Relaxed surfaces of Sr2La2Cr3SbO12 (C2/m)

Miller indices refer to the conventional cell with roughly a = 9.6 Å, b = 5.5 Å, c = 9.6 Å, beta = 108.6°. A slab's termination, or an adsorbate's site, needn't be the most stable one. Unless it was free, the lattice is the bulk crystal's, which may come from another functional.

A (11-3) slab (12 Cr, 8 La, 48 O, 4 Sb and 8 Sr atoms, net moment 12 μB), relaxed in r2SCAN with the first 32 atoms held:
80
Lattice="5.5237 0 0 0.0869 15.6865 0 0 0 26.4188" pbc="T T F"
O 2.621 5.895 11.581
Sr 0.034 5.967 11.72
La 5.555 9.855 11.744
O 2.679 13.751 11.725
Cr 2.771 0.005 11.841
Sb 2.802 3.943 11.826
Cr 2.832 7.881 11.812
Cr 2.845 11.786 11.826
Sr 0.046 1.918 11.933
O 3.012 9.821 11.928
La 0.135 13.717 11.909
O 2.983 1.99 12.072
O 4.347 4.19 13.019
O 1.209 7.892 12.997
O 4.388 12.012 13.047
O 1.34 15.644 13.067
O 1.637 3.894 13.422
O 4.022 7.596 13.4
O 1.592 11.829 13.352
O 4.068 15.461 13.372
O 5.386 9.796 14.347
O 5.357 1.965 14.491
Sr 2.799 9.868 14.486
La 2.797 13.755 14.51
Cr 0 0 14.592
Cr 5.537 3.905 14.607
Sb 0.043 7.843 14.592
Cr 0.074 11.781 14.578
La 2.814 1.931 14.675
Sr 2.811 5.819 14.699
O 0.253 13.721 14.694
O 0.224 5.891 14.838
O 4.02 15.616 7.943
O 1.783 4.148 8.06
O 3.798 7.874 8.091
O 1.852 11.672 8.094
O 5.512 2.025 8.804
Sr 2.825 2.088 8.785
La 2.795 6.016 9.023
O 5.506 9.842 9.021
Sb 5.431 0.067 9.093
Cr 0.28 4.01 9.106
O 0.053 5.929 9.115
Cr 5.39 7.899 9.122
La 2.886 9.872 9.085
Cr 0.312 11.733 9.111
Sr 2.888 13.669 9.091
O 0.275 13.787 9.2
O 1.626 0.253 10.08
O 3.925 3.938 10.181
O 1.645 8.032 10.193
O 4.084 11.763 10.256
O 4.43 7.923 10.72
O 1.227 11.654 10.737
O 4.439 0.001 10.754
O 1.157 3.753 10.751
O 1.619 0.132 15.682
O 3.939 3.863 15.699
O 1.689 8.033 15.668
O 3.93 11.785 15.665
O 4.284 0.023 16.163
O 1.2 3.754 16.226
O 4.444 7.848 16.238
O 1.219 11.533 16.338
O 2.657 13.685 17.218
Cr 2.533 0.053 17.308
La 5.482 1.914 17.334
Cr 2.979 3.887 17.296
O 2.793 5.857 17.304
Cr 2.565 7.776 17.313
Sb 2.937 11.719 17.326
Sr 5.568 13.803 17.328
O 2.863 1.944 17.397
La 0.05 5.77 17.396
Sr 5.544 9.698 17.634
O 2.857 9.761 17.615
O 0.993 0.114 18.325
O 4.571 3.912 18.328
O 1.062 7.638 18.359
O 4.436 11.857 18.476

A (001) slab (12 Cr, 8 La, 48 O, 4 Sb and 8 Sr atoms, net moment 8 μB), relaxed in r2SCAN with the first 42 atoms held:
80
Lattice="5.5237 0 0 0.007 9.5633 0 0 0 33.7876" pbc="T T F"
Cr 2.685 1.549 12.357
Cr 5.451 6.331 12.357
O 4.228 2.439 13.222
O 1.47 7.221 13.222
La 2.637 4.708 13.407
La 5.403 9.489 13.407
O 2.852 0.005 13.577
O 1.432 2.466 13.577
O 0.093 4.787 13.577
O 4.197 7.248 13.577
Cr 5.438 3.137 14.604
Cr 2.679 7.918 14.604
O 5.226 1.384 15.564
Sr 2.639 1.523 15.636
O 3.814 3.832 15.564
O 2.468 6.165 15.564
Sr 5.405 6.304 15.636
O 1.056 8.613 15.564
O 1.104 3.823 16.064
O 3.869 8.605 16.064
Sb 2.649 4.714 16.894
Sb 5.414 9.496 16.894
O 1.429 0.824 17.724
O 4.194 5.606 17.724
O 4.242 0.816 18.224
Sr 5.417 3.125 18.152
O 2.83 3.264 18.224
O 1.484 5.597 18.224
Sr 2.658 7.906 18.152
O 0.072 8.045 18.224
Cr 2.619 1.511 19.183
Cr 5.384 6.292 19.183
O 1.1 2.181 20.211
O 5.204 4.642 20.211
O 3.866 6.963 20.211
O 2.446 9.424 20.211
La 2.661 4.721 20.381
La 5.426 9.503 20.381
O 3.828 2.208 20.566
O 1.07 6.99 20.566
Cr 5.371 3.098 21.431
Cr 2.612 7.88 21.431
Sb 2.778 8.003 7.881
O 4.475 8.555 8.631
O 1.432 4.015 8.99
Sr 2.779 1.81 9.074
O 2.682 6.469 9.079
O 5.478 1.517 9.21
Sr 5.442 6.122 9.198
O 1.733 9.025 9.158
O 4.13 4.056 9.325
Cr 2.629 4.673 10.039
Cr 5.501 0.015 10.064
O 3.922 0.563 11.113
O 5.396 7.872 11.104
O 2.529 3.092 11.179
La 5.475 3.152 11.177
O 1.214 5.416 11.205
La 2.75 7.91 11.329
O 1.095 0.678 11.465
O 3.877 5.566 11.465
O 1.438 3.969 22.322
O 4.186 8.644 22.323
La 5.313 6.3 22.458
La 2.582 1.495 22.61
O 0.003 1.555 22.609
O 1.326 8.795 22.582
O 4.134 4.084 22.675
O 2.667 6.339 22.684
Cr 2.555 4.632 23.723
Cr 5.434 9.537 23.749
O 3.927 0.591 24.462
O 2.578 3.13 24.577
O 0.807 5.186 24.63
Sr 2.621 8.088 24.59
Sr 5.277 2.837 24.714
O 5.382 7.742 24.708
O 1.101 0.633 24.797
O 3.588 5.655 25.156
Sb 5.285 6.208 25.907

A (20-3) slab (12 Cr, 8 La, 48 O, 4 Sb and 8 Sr atoms, net moment 11.4 μB), relaxed in r2SCAN with the first 30 atoms held:
80
Lattice="5.5202 0 0 -2.7601 14.4562 0 0 0 27.6528" pbc="T T F"
O 2.76 9.958 11.643
O 1.339 2.471 11.935
O 4.181 2.471 11.935
Sr 0 9.549 11.863
Cr 0 1.063 12.12
O -1.347 14.092 12.202
O 1.347 14.092 12.202
O 0 6.606 12.591
La 2.76 6.912 12.6
Sb 0 12.815 12.881
La 0 4.262 13.161
O 2.76 4.569 13.17
Cr 2.76 10.111 13.641
O -1.347 11.538 13.559
O 1.347 11.538 13.559
O -1.421 8.703 13.826
O 1.421 8.703 13.826
Sr 2.76 1.625 13.898
O 0 1.216 14.118
Cr 0 7.449 14.382
O 0 13.683 14.646
O 1.421 6.196 14.938
O 4.1 6.196 14.938
Sr 2.76 13.274 14.866
Cr 2.76 4.787 15.123
O 1.347 3.361 15.205
O 4.173 3.361 15.205
O 2.76 10.33 15.594
La 0 10.637 15.603
Sb 0 2.084 15.884
O -0.02 1.403 7.708
O 2.755 8.219 8.085
Sr -0.014 8.385 8.226
Cr 2.754 14.412 8.596
O -0.024 5.888 8.691
Sr 2.737 5.902 8.951
O -1.313 13.362 9.011
O 1.311 13.353 9.017
O -1.333 10.428 9.225
O 1.294 10.4 9.245
Cr -0.008 11.883 9.246
O 2.852 2.937 9.541
La -0.08 3.309 9.535
Sb 2.755 9.175 9.781
O 0 0.918 10.186
La 2.756 0.69 10.268
O -1.39 7.835 10.456
O 1.411 7.802 10.461
Cr -0.008 6.353 10.61
O 1.328 4.948 10.842
O 4.141 4.997 10.866
Sr 2.759 12.295 10.912
O -0.004 11.943 11.124
Cr 2.754 3.728 11.375
O -0.028 8.339 16.127
La 2.764 7.987 16.227
O 1.303 0.765 16.54
O 4.143 0.852 16.575
Cr -0.024 13.851 16.664
O -1.311 12.385 16.809
O 1.371 12.499 16.897
Sr 0.014 5.373 16.95
O 2.712 4.926 17.233
Cr 2.748 11.139 17.457
O 0.182 2.959 17.639
O -1.325 9.933 17.932
O 1.239 10.006 17.927
Sr 2.8 2.489 18.039
Cr 0.014 8.497 17.987
O 4.151 7.133 18.138
O 1.401 7.177 18.081
La 2.709 14.241 18.505
O -0.142 14.018 18.603
Sb 2.838 5.934 18.991
La -0.121 11.735 18.981
O 2.87 12.079 19.199
O 4.521 4.564 19.349
Cr -0.026 3.129 19.492
O 4.651 1.621 19.71
O 1.543 3.208 20.004

A (31-1) slab (12 Cr, 8 La, 48 O, 4 Sb and 8 Sr atoms, net moment 12 μB), relaxed in r2SCAN with the first 32 atoms held:
80
Lattice="9.5633 0 0 3.2326 9.0741 0 0 0 26.4122" pbc="T T F"
O 9.723 3.138 11.632
O 6.464 7.785 11.647
La 1.617 0.98 11.784
Cr 7.97 2.177 11.834
Sr 4.802 3.209 11.807
Sb 1.61 4.466 11.825
Sr 7.982 5.724 11.843
Cr 4.814 6.756 11.817
Cr 8.008 9.003 11.825
La 11.167 7.953 11.867
O 6.32 1.147 12.003
O 3.061 5.794 12.019
O 2.492 3.127 12.98
O 7.282 3.626 13.035
O 4.116 8.128 13.037
O 8.924 7.773 13.069
O 8.639 1.136 13.343
O 3.884 0.781 13.375
O 10.281 5.283 13.377
O 5.508 5.782 13.432
O 4.939 3.114 14.394
O 11.244 7.761 14.409
La 6.397 0.956 14.545
Cr 3.186 2.153 14.595
Sr 9.582 3.185 14.569
Sb 6.39 4.443 14.587
Sr 3.198 5.7 14.605
Cr 9.594 6.732 14.579
La 6.383 7.929 14.628
Cr 3.225 8.98 14.587
O 1.536 1.124 14.765
O 7.841 5.771 14.78
O 5.444 6.044 8.009
O 4.175 0.717 8.108
O 8.472 1.234 8.059
O 10.437 5.389 8.097
O 4.845 3.24 8.887
La 6.391 1.043 9.023
Sr 9.6 3.186 8.995
Sb 6.338 4.591 8.982
Sr 3.239 5.719 9.018
Cr 9.426 0.059 9.133
Cr 3.299 2.041 9.113
Cr 9.762 6.571 9.108
O 11.16 7.808 9.067
O 1.559 1.101 9.156
O 7.984 5.898 9.202
La 6.432 7.962 9.155
O 7.298 3.15 10.163
O 2.422 3.66 10.203
O 8.838 8.172 10.228
O 4.141 7.762 10.251
O 8.784 0.789 10.728
O 3.801 1.228 10.708
O 5.599 5.315 10.66
O 10.236 5.865 10.772
O 7.327 3.044 15.641
O 4.199 7.681 15.704
O 8.78 8.12 15.684
O 2.401 3.594 15.752
O 8.725 0.736 16.185
O 3.859 1.147 16.162
O 5.578 5.248 16.209
O 10.265 5.759 16.249
O 9.58 3.011 17.21
La 1.568 0.947 17.257
O 6.403 1.101 17.345
Cr 7.802 2.338 17.304
Cr 4.702 6.867 17.3
O 6.441 7.808 17.256
Cr 8.137 8.85 17.279
Sr 4.761 3.19 17.394
Sb 1.662 4.318 17.43
Sr 7.963 5.723 17.418
La 11.173 7.866 17.389
O 3.155 5.669 17.525
O 7.126 3.52 18.315
O 3.825 8.192 18.304
O 2.556 2.865 18.403
O 9.092 7.675 18.353

A (111) slab (9 Cr, 6 La, 36 O, 3 Sb and 6 Sr atoms, net moment 9 μB), relaxed in r2SCAN with the first 28 atoms held:
60
Lattice="5.5237 0 0 0.073 11.064 0 0 0 27.53" pbc="T T F"
Sr 2.884 11.002 11.742
O 2.621 3.056 11.794
O 0.246 5.475 11.801
La 2.79 5.659 11.833
La 0.128 8.26 11.775
O 2.672 8.445 11.808
O 0.297 10.864 11.814
Sr 0.034 2.918 11.867
O 4.022 1.251 13.509
O 4.061 6.811 13.53
O 1.333 7.117 13.711
Cr 2.851 8.344 13.749
O 4.475 9.528 13.728
Sb 0.043 0.06 13.765
O 1.209 1.656 13.802
Cr 2.832 2.84 13.781
O 4.35 4.067 13.819
Cr 0.08 5.592 13.765
O 1.623 4.373 14
O 1.662 9.933 14.021
O 5.386 0.32 15.716
O 3.012 2.739 15.722
La 2.893 5.524 15.697
O 5.437 5.709 15.729
O 3.063 8.127 15.736
Sr 0.126 8.266 15.663
Sr 2.799 0.182 15.788
La 0.032 2.923 15.755
O 5.285 0.269 7.874
O 2.929 2.449 7.868
Sr 5.524 2.644 8.077
La 2.954 0.038 8.195
O 1.579 9.711 9.543
O 1.312 4.132 9.573
O 1.488 1.362 9.849
Sb 2.791 2.88 9.799
O 4.2 4.224 9.817
O 4.179 9.733 9.818
Cr 0.134 11 9.767
Cr 0.082 5.647 9.975
O 1.486 6.922 10.038
Cr 2.841 8.29 9.972
O 4.184 1.449 10.076
O 4.245 6.967 10.228
O 1.439 4.217 17.302
O 4.197 4.262 17.492
O 1.499 9.735 17.453
Cr 2.842 2.894 17.558
Cr 0.078 5.537 17.555
O 1.505 1.451 17.712
O 1.483 6.959 17.713
Sb 2.892 8.304 17.731
O 4.196 9.822 17.681
Cr 0.026 0.183 17.763
O 4.104 1.473 17.987
O 4.371 7.052 17.957
La 2.656 0.082 19.334
Sr 0.16 8.54 19.453
O 2.754 8.735 19.662
O 0.399 10.915 19.656

A (112) slab (12 Cr, 8 La, 48 O, 4 Sb and 8 Sr atoms, net moment 10 μB), relaxed in r2SCAN with the first 30 atoms held:
80
Lattice="5.5237 0 0 -2.6924 14.3464 0 0 0 27.4886" pbc="T T F"
Cr 2.832 0.584 11.699
O 0.297 8.839 12
Sr 2.884 8.992 11.968
O 4.35 1.753 12.071
O 1.623 1.999 12.329
Cr 0.08 3.235 12.436
O 4.061 4.472 12.543
O 1.333 4.717 12.8
Sr 0.107 11.824 12.903
O 2.694 11.977 12.871
Cr 2.851 5.886 13.172
O -1.049 7.032 13.476
O 0.319 14.302 13.539
La 0.032 0.124 13.62
O 1.662 7.341 13.869
Sb 0.116 8.556 13.948
O -1.429 9.772 14.027
La 2.893 2.642 14.276
O -0.087 2.811 14.357
O 1.282 10.081 14.419
Cr 2.905 11.227 14.723
O 3.063 5.135 15.025
Sr 0.126 5.289 14.992
O -1.1 12.396 15.095
O 1.696 12.641 15.353
Cr 0.153 13.878 15.46
O 1.302 0.768 15.567
O 4.099 1.013 15.825
Sr 2.872 8.121 15.928
O -0.065 8.274 15.895
Sb 2.953 1.672 7.72
O 4.183 0.206 7.838
O 0.969 3.139 7.964
O -0.163 10.371 8.354
La 3.093 10.057 8.541
O 4.022 3.085 8.571
Cr 0.105 4.279 8.838
Sr 0.245 12.749 8.938
O 3.173 12.492 9.01
O 1.436 5.514 9.272
O 4.224 5.537 9.418
O 1.554 8.322 9.479
Cr 2.819 6.868 9.557
Sr -0.017 1.121 9.718
O 2.477 1.268 9.744
O -1.356 8.314 9.785
Cr 0.16 9.556 10.065
O 0.255 3.61 10.544
La 2.795 3.743 10.543
O 1.674 10.794 10.493
O -1.17 10.902 10.9
Sb 2.92 12.27 10.924
O 1.37 13.496 11.031
La 0.079 6.398 11.18
O 2.673 6.596 11.395
O -1.436 13.746 11.489
Cr 0.086 2.152 16.233
O 3.124 10.534 16.54
O 1.659 3.363 16.623
La 0.133 10.724 16.569
O 4.407 3.603 16.905
Sb 2.9 4.837 16.97
O 1.44 6.181 17.133
La 2.957 13.498 17.252
O 4.125 6.333 17.428
O 0.01 13.552 17.404
Cr 0.093 7.602 17.852
O 0.183 1.368 18.045
Sr 2.916 1.599 18.118
O 1.604 8.836 18.139
Cr 2.934 10.281 18.365
O -1.308 8.84 18.467
O 1.534 11.669 18.505
O -1.331 11.727 18.75
Sr 0.188 4.417 18.778
O 2.764 4.554 18.949
Cr 0.151 12.715 19.028
La 2.719 7.073 19.347
O 0.43 6.741 19.563
O 0.306 13.997 20.049
